Relaxed surfaces of RuP8F24Pt (Amm2)

Miller indices refer to the conventional cell with roughly a = 11.6 Å, b = 11.9 Å, c = 8.1 Å. A slab's termination, or an adsorbate's site, needn't be the most stable one. Unless it was free, the lattice is the bulk crystal's, which may come from another functional.

A (001) slab (72 F, 24 P, 3 Pt and 3 Ru atoms), relaxed in r2SCAN+rVV10 with the first 38 atoms held:
102
Lattice="11.2321 0 0 0 11.5373 0 0 0 28.2312" pbc="T T F"
F 1.634 0 11.488
F 9.598 0 11.488
F 0 3.777 12.301
F 0 7.76 12.301
P 3.828 5.769 12.816
P 7.405 5.769 12.816
F 5.616 1.708 12.891
F 2.803 4.594 12.876
F 8.429 4.594 12.876
F 2.803 6.943 12.876
F 8.429 6.943 12.876
F 5.616 9.829 12.891
P 1.876 0 13.04
P 9.356 0 13.04
F 2.894 1.189 13.046
F 8.338 1.189 13.046
F 2.894 10.349 13.046
F 8.338 10.349 13.046
Ru 0 0 14.143
Pt 5.616 5.769 14.137
F 1.176 3.111 14.662
F 10.056 3.111 14.662
F 1.176 8.427 14.662
F 10.056 8.427 14.662
P 0 2.11 14.806
P 0 9.428 14.806
F 4.066 0 15.34
F 7.166 0 15.34
F 4.44 2.924 15.266
F 6.792 2.924 15.266
F 4.44 8.614 15.266
F 6.792 8.614 15.266
P 5.616 3.938 15.403
P 5.616 7.599 15.403
F 1.634 5.769 15.554
F 9.598 5.769 15.554
F 0 1.991 16.366
F 0 9.546 16.366
F 4.028 0 7.222
F 7.204 0 7.222
F 1.681 5.769 7.45
F 9.551 5.769 7.45
P 3.818 0 8.765
P 7.414 0 8.765
F 2.805 1.178 8.849
F 8.427 1.178 8.849
F 2.805 10.359 8.849
F 8.427 10.359 8.849
F 2.927 4.582 9.029
F 8.305 4.582 9.029
P 1.912 5.769 8.997
P 9.321 5.769 8.997
F 2.927 6.955 9.029
F 8.305 6.955 9.029
Pt 5.616 0 10.079
Ru 0 5.769 10.06
F 1.171 2.663 10.578
F 10.062 2.663 10.578
F 1.171 8.874 10.578
F 10.062 8.874 10.578
P 0 3.673 10.735
P 0 7.865 10.735
F 4.443 2.849 11.199
F 6.789 2.849 11.199
F 4.443 8.688 11.199
F 6.789 8.688 11.199
P 5.616 1.828 11.336
F 4.075 5.769 11.281
F 7.157 5.769 11.281
P 5.616 9.709 11.336
P 3.83 0 16.879
P 7.402 0 16.879
F 2.802 1.173 16.946
F 8.43 1.173 16.946
F 2.802 10.364 16.946
F 8.43 10.364 16.946
F 5.616 4.055 16.959
F 5.616 7.483 16.959
P 1.86 5.769 17.108
P 9.372 5.769 17.108
F 2.863 4.576 17.164
F 8.369 4.576 17.164
F 2.863 6.961 17.164
F 8.369 6.961 17.164
Pt 5.616 0 18.197
Ru 0 5.769 18.425
F 4.437 2.826 19.381
F 6.795 2.826 19.381
F 4.437 8.712 19.381
F 6.795 8.712 19.381
P 5.616 1.814 19.487
P 5.616 9.723 19.487
F 1.166 3.244 19.836
F 10.066 3.244 19.836
F 1.166 8.294 19.836
F 10.066 8.294 19.836
P 0 4.28 19.943
P 0 7.257 19.943
F 5.616 1.64 21.035
F 5.616 9.897 21.035
F 0 4.448 21.486
F 0 7.09 21.486

A (110) slab (72 F, 24 P, 3 Pt and 3 Ru atoms), relaxed in r2SCAN+rVV10 with the first 58 atoms held:
102
Lattice="8.1305 0 0 0 16.1019 0 0 0 28.4932" pbc="T T F"
F 1.441 1.002 11.419
F 7.197 2.693 11.414
F 3.116 6.721 11.419
F 1.729 13.108 11.393
F 7.182 14.765 11.412
P 5.644 2.606 11.499
P 3.057 5.165 11.504
F 4.903 8.919 11.55
F 3.286 14.839 11.467
F 6.607 10.542 11.612
P 3.281 13.277 11.567
P 5.047 10.457 11.694
P 0.981 9.347 12.775
P 7.346 6.527 12.902
F 2.542 9.262 12.858
F 0.837 10.884 12.919
P 1.579 1.096 12.97
F 5.506 2.7 13.05
F 7.351 4.965 13.002
F 7.182 13.082 13.05
P 7.122 14.638 12.965
F 3.131 1.008 13.055
F 1.441 2.643 13.105
F 3.116 5.039 13.058
F 5.794 6.695 13.076
F 3.286 13.136 13.125
F 5.581 14.805 13.136
F 4.903 10.56 13.235
Ru 0.318 7.835 14.247
Pt 0.312 15.886 14.247
F 4.903 5.11 15.258
F 5.581 0.866 15.358
F 3.286 2.535 15.368
F 7.182 2.588 15.443
F 5.794 8.975 15.417
F 3.116 10.632 15.436
F 1.441 13.027 15.388
F 5.506 12.971 15.443
F 3.131 14.662 15.438
P 7.122 1.032 15.528
F 7.351 10.706 15.491
P 1.579 14.575 15.523
F 0.837 4.786 15.574
F 2.542 6.408 15.636
P 7.346 9.144 15.591
P 0.981 6.324 15.718
P 5.047 5.213 16.799
P 3.281 2.393 16.926
F 6.607 5.129 16.882
F 4.903 6.751 16.943
F 3.286 0.831 17.026
P 3.057 10.505 16.989
P 5.644 13.064 16.994
F 7.182 0.905 17.082
F 1.729 2.562 17.1
F 3.116 8.949 17.074
F 7.197 12.977 17.079
F 1.441 14.668 17.074
F 4.845 13.235 7.211
F 3.217 2.742 7.393
F 5.437 5.129 7.389
F 4.435 9.767 7.662
F 2.424 10.936 7.898
F 3.03 14.29 8.272
P 4.345 13.557 8.649
P 3.617 10.471 8.799
P 3.09 2.628 8.941
P 5.629 5.213 8.932
F 5.251 14.789 8.922
F 1.541 2.745 9.042
F 7.179 5.074 8.965
F 3.209 1.078 9.054
F 5.53 6.761 9.079
F 2.959 9.182 9.386
Pt 4.372 3.911 10.23
Ru 4.356 11.964 10.202
F 0.822 9.249 11.236
F 1.514 5.008 11.33
F 7.35 6.662 11.343
F 5.518 1.057 11.359
F 5.518 14.613 17.134
F 7.35 9.008 17.151
F 1.514 10.663 17.163
F 0.822 6.421 17.258
Ru 4.356 3.706 18.291
Pt 4.372 11.759 18.263
F 2.959 6.488 19.107
F 5.53 8.91 19.414
F 3.209 14.592 19.439
F 7.179 10.597 19.528
F 1.541 12.925 19.451
F 5.251 0.881 19.571
P 5.629 10.457 19.561
P 3.09 13.043 19.552
P 3.617 5.199 19.694
P 4.345 2.114 19.845
F 3.03 1.381 20.221
F 2.424 4.734 20.595
F 4.435 5.903 20.832
F 5.437 10.541 21.105
F 3.217 12.929 21.1
F 4.845 2.435 21.283

A (131) slab (96 F, 32 P, 4 Pt and 4 Ru atoms), relaxed in r2SCAN+rVV10 with the first 78 atoms held:
136
Lattice="13.2651 0 0 -6.2461 11.9582 0 0 0 30.4683" pbc="T T F"
F -2.06 7.221 11.466
F 4.921 2.511 11.703
F 0.153 5.463 11.723
P 6.974 8.553 11.802
F 3.657 11.222 11.786
P 8.894 4.662 12.125
P -0.557 10.057 12.127
P 3.526 2.132 12.287
P 0.423 4.032 12.282
P 3.927 9.78 12.348
F 7.401 7.242 12.542
F 7.419 4.522 12.583
F 2.778 6.834 12.64
F -2.036 9.914 12.6
F 9.424 3.291 12.66
F 4.849 5.717 12.653
F -0.028 8.691 12.656
F -4.78 11.582 12.734
F 12.67 0.709 12.752
F 3.949 0.828 13.027
F -0.937 3.828 13.018
F 2.55 9.629 13.076
P 3.452 5.614 13.34
F 9.41 5.562 13.278
F -0.045 10.954 13.295
Pt 2.342 3.688 13.351
Ru 5.854 9.662 13.353
P 7.104 11.439 13.457
F 8.861 0.911 13.852
F 6.076 2.031 14.344
F -0.825 6.439 14.328
F -3.67 8.196 14.311
F 10.853 1.951 14.548
F 3.827 6.316 14.681
F 0.432 0.23 14.787
F 1.167 7.479 15.024
F -3.602 10.43 15.044
P 9.466 1.563 15.123
F 6.148 4.231 15.107
P 1.935 3.066 15.448
P 5.14 9.63 15.446
P -0.228 7.1 15.608
P -3.331 9 15.603
P 6.419 2.79 15.669
F 9.893 0.251 15.863
F 0.455 2.923 15.921
F 3.664 9.489 15.904
F 2.463 1.7 15.977
F 5.669 8.258 15.981
F 1.094 10.684 15.974
F -0.976 11.802 15.961
F -2.289 4.591 16.055
F 8.915 5.676 16.073
F 0.195 5.796 16.348
F 8.574 8.795 16.339
F 5.042 2.638 16.397
F 2.447 3.964 16.616
F 5.656 10.53 16.599
Ru 8.345 2.672 16.674
Pt -1.412 8.656 16.672
P -0.302 10.582 16.661
P 9.596 4.449 16.778
F 5.107 5.879 17.173
F 12.087 1.205 17.632
F -4.579 11.406 17.649
F 2.321 6.999 17.665
F 7.099 6.919 17.869
F 0.073 11.284 18.002
F 9.943 5.198 18.108
F 3.659 0.488 18.345
F -1.11 3.44 18.365
P 5.712 6.53 18.444
F 2.394 9.199 18.428
P 7.631 2.64 18.767
P -1.82 8.034 18.769
P 2.264 0.109 18.929
P -0.84 2.009 18.924
P 2.665 7.757 18.99
F 9.561 3.461 6.952
F -2.327 5.357 7.023
F 0.44 8.463 7.699
F -2.331 10.146 7.669
F 6.894 4.125 7.965
P 10.358 4.294 7.993
F -1.672 3.36 8.124
F 3.914 0.44 8.343
F 7.266 6.369 8.408
F 2.437 9.499 8.379
P -2.036 10.991 8.942
P 1.051 9.113 8.976
P 7.473 4.993 9.131
F 8.638 0.756 9.397
F 6.571 1.873 9.395
F -2.973 7.791 9.388
F -0.999 6.57 9.454
F 1.476 7.81 9.71
F -3.391 10.774 9.677
Ru 9.482 4.827 9.963
F 6.195 5.046 10.029
Pt -0.126 10.676 10.042
P 7.235 0.635 10.073
P -2.422 6.514 10.118
F 6.364 7.936 10.518
F 2.934 1.478 11.003
F 0.091 3.228 10.99
F 3.584 9.019 11.026
F 8.353 8.951 11.212
F 7.6 1.312 11.431
F 7.037 9.535 18.813
F 6.151 2.509 19.218
F 6.142 5.215 19.175
F -3.302 7.897 19.236
F 8.159 1.281 19.323
F 3.552 3.741 19.303
F 1.459 4.82 19.293
F -1.296 6.667 19.296
F 11.067 1.81 19.665
F 1.285 7.589 19.708
F -3.559 10.768 19.677
F 8.133 3.564 19.911
F -1.306 8.931 19.934
F 5.379 10.777 19.93
Pt 1.081 1.664 19.987
P 2.154 3.606 19.982
Ru 4.61 7.724 19.98
P 6.039 9.354 19.998
F 7.045 9.705 21.154
F 2.515 4.309 21.33
P 3.772 8.391 21.931
P 0.7 0.981 22.072
F 2.27 8.723 22.147
F 12.542 0.487 22.467
F -4.726 11.749 22.648
F 4.358 9.613 22.696
F 3.942 7.31 23.035
F 0.917 1.984 23.244

A (211) slab (72 F, 24 P, 3 Pt and 3 Ru atoms), relaxed in r2SCAN+rVV10 with the first 65 atoms held:
102
Lattice="7.0572 0 0 -2.3098 17.4022 0 0 0 30.9239" pbc="T T F"
F 0.523 6.391 11.5
P 1.215 10.785 11.576
F 2.897 15.203 11.631
F 5.711 7.654 12.082
F 0.873 3.679 12.257
F 5.637 5.345 12.384
F 2.21 9.863 12.355
F 0.953 14.157 12.515
Pt 2.522 0.892 12.583
P 4.747 0.906 12.571
P -0.452 6.528 12.716
F 0.313 11.193 12.77
F 3.025 7.336 12.95
F 5.497 2.198 13.019
P 1.761 2.871 13.252
F -1.463 15.578 13.338
F 3.232 17.285 13.435
F 2.755 4.012 13.63
F 5.129 12.706 13.622
P -0.555 16.698 13.931
F 3.247 14.004 14.179
P 2.29 7.565 14.296
F 0.835 2.978 14.503
F 3.209 11.673 14.495
F 5.711 9.763 14.578
Ru 0.183 7.051 14.731
F 3.025 8.855 14.746
F 0.439 15.782 14.706
P 4.135 12.888 14.81
F -1.463 17.097 15.135
F 3.092 6.539 15.164
F 4.997 4.599 15.263
F 0.814 13.005 15.512
P -0.452 8.95 15.582
F 5.206 1.315 15.789
P 5.898 5.709 15.865
F 0.523 10.127 15.92
F 3.338 2.578 16.372
F 3.247 16.005 16.547
F -0.164 4.787 16.644
F 3.263 0.269 16.673
F 5.637 9.081 16.804
P 0.064 13.232 16.86
Pt 4.895 13.218 16.873
P 4.232 1.452 17.006
F 4.997 6.117 17.06
F 0.652 2.26 17.24
F 0.814 14.524 17.309
P 4.135 15.197 17.542
F 3.22 10.502 17.628
F 0.859 12.209 17.725
F 2.755 7.63 17.911
F -1.928 16.338 17.92
P 4.129 11.622 18.221
F 0.873 8.927 18.468
P -0.084 2.489 18.586
F 0.835 6.596 18.784
F 3.209 15.304 18.793
F 3.338 4.687 18.868
Ru 4.867 1.975 19.02
F 0.652 3.778 19.036
F 5.123 10.706 18.995
P 1.761 7.811 19.099
F 3.22 12.02 19.424
F 0.718 1.463 19.453
F 2.601 12.191 7.269
F 2.727 9.937 7.903
F 0.701 11.096 8.135
P 2.21 11.295 8.485
F 5.057 13.395 8.558
F 2.848 0.301 9.379
F 0.95 1.622 9.805
P 4.615 12.88 9.953
F -1.374 11.755 10.15
F -1.427 16.706 10.211
F 1.019 14.854 10.289
P 1.801 0.525 10.508
Ru 2.595 12.138 10.464
F -1.746 13.964 10.822
F 0.296 9.689 10.972
F 5.503 0.689 11.224
P 1.913 14.033 11.283
F 0.339 16.9 19.568
P 4.245 3.88 19.866
F 5.525 7.924 19.853
P 3.535 0.62 20.171
F 5.23 5.054 20.191
F 0.869 10.993 20.892
F 2.215 17.129 20.981
F 3.305 4.031 21.111
Pt 2.516 8.161 21.156
P 4.736 8.18 21.173
F 2.6 1.042 21.337
F 5.479 9.478 21.619
P 1.762 10.141 21.84
F 0.881 5.432 21.993
F 5.509 7.181 22.088
F 2.788 11.244 22.236
P 1.764 6.59 22.544
F 0.869 10.212 23.114
F 2.784 5.736 23.352
F 0.855 7.018 23.734

A (102) slab (72 F, 24 P, 3 Pt and 3 Ru atoms), relaxed in r2SCAN+rVV10 with the first 58 atoms held:
102
Lattice="11.5373 0 0 5.7687 11.9451 0 0 0 29.2912" pbc="T T F"
P 3.938 4.744 11.619
P 7.599 4.744 11.619
P 5.769 0.647 11.947
F 2.924 5.896 11.89
F 8.614 5.896 11.89
F 1.174 1.575 12.108
F 10.363 1.575 12.108
F 11.537 6.223 12.088
F 4.58 1.603 12.299
F 6.957 1.603 12.299
Ru 11.537 10.453 12.345
P 11.537 2.559 12.401
F 8.427 9.171 12.433
F 14.648 9.171 12.433
P 9.428 10.228 12.969
P 13.647 10.228 12.969
F 4.06 4.215 13.079
F 7.477 4.215 13.079
F 5.769 8.437 13.116
F 8.427 11.382 13.234
F 14.648 11.382 13.234
P 11.537 5.922 13.618
F 10.363 6.866 14.023
F 12.712 6.866 14.023
F 4.58 6.722 14.151
F 6.957 6.722 14.151
F 5.769 11.509 14.228
Pt 11.537 3.791 14.251
F 9.546 9.697 14.436
F 13.529 9.697 14.436
P 5.769 7.681 14.493
F 5.769 1.924 14.855
F 2.845 2.301 14.912
F 8.692 2.301 14.912
P 1.83 3.36 15.442
P 9.707 3.36 15.442
F 2.845 4.513 15.713
F 8.692 4.513 15.713
P 5.769 11.209 15.77
F 4.594 0.191 15.93
F 6.943 0.191 15.93
F 5.769 4.839 15.91
F 1.189 0.219 16.121
F 10.349 0.219 16.121
P 5.769 1.175 16.223
Ru 5.769 9.07 16.168
F 8.879 7.787 16.256
F 14.195 7.787 16.256
P 7.878 8.844 16.792
P 15.196 8.844 16.792
F 1.708 2.832 16.902
F 9.829 2.832 16.902
F 11.537 7.053 16.938
F 8.879 9.999 17.056
F 14.195 9.999 17.056
P 5.769 4.539 17.441
F 4.594 5.482 17.845
F 6.943 5.482 17.845
F 5.769 4.507 7.223
F 5.769 7.613 8.269
F 4.59 2.855 8.412
F 6.948 2.855 8.412
P 5.769 3.846 8.633
F 11.537 9.774 9.313
P 5.769 7.286 9.792
F 4.591 8.213 10.214
F 6.946 8.213 10.214
F 5.769 0.945 10.406
Pt 5.769 5.156 10.434
F 10.35 8.063 10.367
F 12.725 8.063 10.367
P 11.537 9.026 10.688
F 11.537 3.31 11.038
F 2.913 3.692 11.093
F 8.624 3.692 11.093
F 10.353 5.338 17.988
F 12.722 5.338 17.988
Pt 5.769 2.412 18.075
P 11.537 6.305 18.32
F 7.764 8.318 18.263
F 15.311 8.318 18.263
F 11.537 10.257 18.311
F 2.94 0.913 18.849
F 8.597 0.913 18.849
P 3.946 2.015 19.29
P 7.591 2.015 19.29
F 2.929 3.177 19.505
F 8.608 3.177 19.505
P 11.537 9.818 19.817
Ru 11.537 7.649 20.039
F 3.109 6.356 20.064
F 8.429 6.356 20.064
F 10.356 10.743 20.265
F 12.719 10.743 20.265
P 9.418 7.4 20.646
P 13.657 7.4 20.646
F 4.101 1.597 20.783
F 7.436 1.597 20.783
F 8.406 8.552 20.895
F 14.668 8.552 20.895
F 9.5 6.847 22.104
F 13.575 6.847 22.104

A (031) slab (72 F, 24 P, 3 Pt and 3 Ru atoms), relaxed in r2SCAN+rVV10 with the first 55 atoms held:
102
Lattice="11.2321 0 0 0 13.4912 0 0 0 28.2367" pbc="T T F"
P 5.616 9.172 11.495
F 4.066 4.771 11.552
F 7.166 4.771 11.552
F 2.894 7.354 11.645
F 8.338 7.354 11.645
P 5.616 0.257 11.662
F 1.176 10.196 11.926
F 10.056 10.196 11.926
F 5.616 7.716 12.049
P 3.828 3.378 12.211
P 7.405 3.378 12.211
F 4.44 9.73 12.353
F 6.792 9.73 12.353
F 5.616 12.397 12.436
Pt 5.616 2.184 12.775
P 0 10.494 12.893
F 2.894 12.479 12.973
F 8.338 12.479 12.973
P 0 6.156 13.23
F 2.803 3.826 13.298
F 8.429 3.826 13.298
F 1.634 0.904 13.381
F 9.598 0.904 13.381
F 0 9.134 13.667
F 0 4.695 13.791
P 1.876 12.992 14.045
P 9.356 12.992 14.045
F 1.176 6.715 14.074
F 10.056 6.715 14.074
F 4.44 6.089 14.163
F 6.792 6.089 14.163
Ru 0 11.996 14.516
F 2.803 8.964 14.651
F 8.429 8.964 14.651
P 5.616 1.822 14.971
F 4.066 10.913 15.028
F 7.166 10.913 15.028
F 2.894 0.004 15.122
F 8.338 0.004 15.122
P 5.616 6.399 15.139
F 1.176 2.846 15.403
F 10.056 2.846 15.403
F 5.616 0.366 15.525
P 3.828 9.519 15.687
P 7.405 9.519 15.687
F 4.44 2.38 15.83
F 6.792 2.38 15.83
F 5.616 5.047 15.913
Pt 5.616 8.326 16.252
P 0 3.144 16.369
F 2.894 5.129 16.449
F 8.338 5.129 16.449
P 0 12.298 16.707
F 2.803 9.968 16.774
F 8.429 9.968 16.774
F 4.442 7.303 7.205
F 6.79 7.303 7.205
F 2.786 10.053 7.732
F 8.446 10.053 7.732
F 3.981 12.056 8.029
F 7.252 12.056 8.029
F 1.166 4.625 8.134
F 10.066 4.625 8.134
P 5.616 7.595 8.186
P 3.803 10.677 8.733
P 7.429 10.677 8.733
F 5.616 6.238 8.946
P 0 4.644 9.158
Pt 5.616 9.522 9.305
F 2.918 6.34 9.51
F 8.314 6.34 9.51
F 0 3.144 9.563
F 2.792 11.121 9.831
F 8.441 11.121 9.831
F 1.662 8.261 9.88
F 9.57 8.261 9.88
P 1.881 6.862 10.56
P 9.351 6.862 10.56
F 4.443 13.444 10.682
F 6.789 13.444 10.682
Ru 0 5.871 11.011
F 2.803 2.824 11.172
F 8.429 2.824 11.172
F 0 1.789 17.149
F 1.82 7.113 17.075
F 9.412 7.113 17.075
F 0 10.853 17.293
F 1.175 12.883 17.539
F 10.057 12.883 17.539
P 1.931 5.628 17.57
P 9.301 5.628 17.57
Ru 0 4.719 17.994
P 5.616 8.017 18.458
F 3.024 5.901 18.66
F 8.208 5.901 18.66
F 5.616 6.592 19.077
F 4.439 8.617 19.285
F 6.793 8.617 19.285
P 0 5.517 20.061
F 1.164 6.356 20.657
F 10.068 6.356 20.657
F 0 4.345 21.085

A (011) slab (48 F, 16 P, 2 Pt and 2 Ru atoms), relaxed in r2SCAN+rVV10 with the first 37 atoms held:
68
Lattice="7.0572 0 0 0 11.2321 0 0 0 29.6976" pbc="T T F"
F 0.652 1.176 11.51
F 0.652 10.056 11.51
P 1.755 5.616 11.638
P 4.232 1.876 11.976
P 4.232 9.356 11.976
F 0.847 4.44 12.111
F 0.847 6.792 12.111
P 6.973 0 12.204
F 3.263 2.894 12.665
F 3.263 8.338 12.665
F 2.749 5.616 12.838
Ru 4.867 0 12.877
F 0.718 0 13.547
F 5.557 4.066 13.856
F 5.557 7.166 13.856
F 0.381 2.803 14.488
F 0.381 8.429 14.488
P 3.524 0 14.634
F 2.623 1.176 15.093
P 6.444 3.828 15.116
P 6.444 7.405 15.116
F 2.623 10.056 15.093
F 3.124 4.44 15.479
F 3.124 6.792 15.479
F 4.52 0 15.842
F 5.519 2.803 15.841
F 5.519 8.429 15.841
Pt 0.148 5.616 16.195
P 2.373 5.616 16.176
F 0.964 1.634 17.353
F 0.964 9.598 17.353
F 3.168 5.616 17.515
F 2.833 2.894 17.941
F 2.833 8.338 17.941
F 5.335 1.176 18.156
F 5.335 10.056 18.156
P 6.438 5.616 18.284
F 0.965 3.978 7.2
F 0.965 7.254 7.2
F 2.854 2.787 7.937
F 2.854 8.445 7.937
P 1.813 3.802 8.495
P 1.813 7.43 8.495
F 5.513 4.444 8.839
F 5.513 6.788 8.839
F 0.887 2.791 9.232
F 0.887 8.441 9.232
P 4.76 5.616 9.542
Pt 2.539 5.616 9.563
F 3.354 1.635 10.699
F 3.354 9.597 10.699
F 5.563 5.616 10.878
F 5.213 2.897 11.312
F 5.213 8.335 11.312
P 1.86 1.874 18.618
P 1.86 9.358 18.618
P 4.591 0 18.838
F 5.531 4.439 18.754
F 5.531 6.793 18.754
F 0.905 2.899 19.317
F 0.905 8.333 19.317
Ru 2.49 0 19.524
F 0.374 5.616 19.483
F 5.383 0 20.191
P 1.142 0 21.287
F 0.225 1.174 21.726
F 0.225 10.058 21.726
F 2.115 0 22.507
